Relaxed point defects in AgSbTe (C2/m)

Each is one defect in a periodic cell, named by the atoms that it adds and removes. Nearby atoms may have rearranged, and its site needn't be the most stable one. Unless it was free, the lattice is the bulk crystal's, which may come from another functional.

One Sb vacancy (Ag16Sb15Te16), relaxed in r2SCAN+rVV10:
47
Lattice="7.79 -9.1579 0.0212 -7.8126 0 9.3523 15.6252 -18.3159 -18.7045" pbc="T T T"
Ag 21.212 -25.224 -17.96
Te 16.296 -20.717 -16.853
Sb 14.491 -18.316 -14.633
Sb 17.002 -22.955 -13.258
Sb 13.177 -20.588 -13.259
Sb 13.177 -16.044 -13.259
Te 11.147 -18.316 -11.209
Te 11.161 -13.794 -11.156
Te 15.068 -20.613 -11.142
Ag 14.152 -22.926 -9.966
Ag 14.081 -18.316 -9.956
Ag 10.051 -16.09 -10.01
Ag 9.315 -13.646 -8.879
Ag 13.17 -20.634 -8.763
Ag 13.17 -15.998 -8.763
Ag 9.347 -18.316 -8.518
Te 8.452 -11.393 -7.551
Te 12.282 -22.916 -7.477
Te 12.261 -18.316 -7.523
Te 8.484 -15.915 -7.501
Sb 6.435 -13.718 -5.405
Sb 6.36 -9.158 -5.421
Sb 10.057 -20.494 -5.102
Sb 10.057 -16.137 -5.102
Sb 5.186 -11.465 -3.975
Sb 5.186 -6.851 -3.975
Sb 9.189 -13.676 -3.906
Te 2.922 -9.158 -2.122
Te 7.255 -16.018 -1.79
Te 7.128 -11.32 -1.754
Te 3.348 -4.522 -1.803
Ag 5.469 -9.158 -0.966
Ag 6.339 -13.706 -0.613
Ag 2.827 -11.397 -0.503
Ag 2.827 -6.919 -0.503
Ag 1.453 -9.158 0.388
Ag 1.502 -4.67 0.473
Ag 5.587 -11.407 0.744
Te 0.639 -6.923 1.801
Te 4.469 -13.716 1.875
Te 4.648 -9.158 2.062
Sb 2.561 -11.416 3.918
Sb 2.561 -6.9 3.918
Sb -1.377 -4.598 3.948
Sb 1.389 -9.158 5.396
Te -0.685 -6.996 7.599
Ag -5.574 -2.226 8.694

One Ag vacancy (Ag15Sb16Te16), relaxed in r2SCAN+rVV10:
47
Lattice="7.79 -9.1579 0.0212 -7.8126 0 9.3523 15.6252 -18.3159 -18.7045" pbc="T T T"
Te 16.15 -20.531 -16.875
Sb 14.187 -18.316 -14.727
Sb 13.074 -20.628 -13.256
Sb 13.074 -16.003 -13.256
Sb 16.96 -22.885 -13.241
Te 11.18 -18.316 -11.272
Te 15.009 -20.64 -11.135
Te 11.077 -13.867 -11.108
Ag 14.125 -22.969 -9.86
Ag 14.132 -18.316 -9.882
Ag 10.117 -20.335 -9.751
Ag 10.117 -16.297 -9.751
Ag 13.041 -20.641 -8.796
Ag 13.041 -15.991 -8.796
Ag 9.233 -13.809 -8.817
Te 12.278 -23.025 -7.57
Te 12.186 -18.316 -7.557
Te 8.337 -16.101 -7.523
Te 8.344 -11.482 -7.543
Sb 6.35 -9.158 -5.472
Sb 10.302 -20.59 -5.392
Sb 10.302 -16.041 -5.392
Sb 6.394 -13.727 -5.435
Sb 9.192 -18.316 -3.853
Sb 9.147 -13.746 -3.889
Sb 5.24 -11.432 -3.933
Sb 5.24 -6.883 -3.933
Te 7.196 -15.991 -1.783
Te 7.202 -11.366 -1.799
Te 3.357 -9.158 -1.769
Te 3.264 -4.449 -1.755
Ag 6.312 -13.663 -0.507
Ag 2.495 -11.482 -0.537
Ag 2.495 -6.834 -0.537
Ag 7.775 -9.158 0.03
Ag 5.424 -11.177 0.426
Ag 5.424 -7.139 0.426
Ag 1.421 -4.507 0.535
Ag 1.412 -9.158 0.561
Te 4.466 -13.607 1.782
Te 0.531 -6.834 1.81
Te 4.365 -9.158 1.946
Sb 2.467 -11.471 3.931
Sb 2.467 -6.845 3.931
Sb -1.419 -4.589 3.917
Sb 1.355 -9.158 5.404
Te -0.611 -6.95 7.553
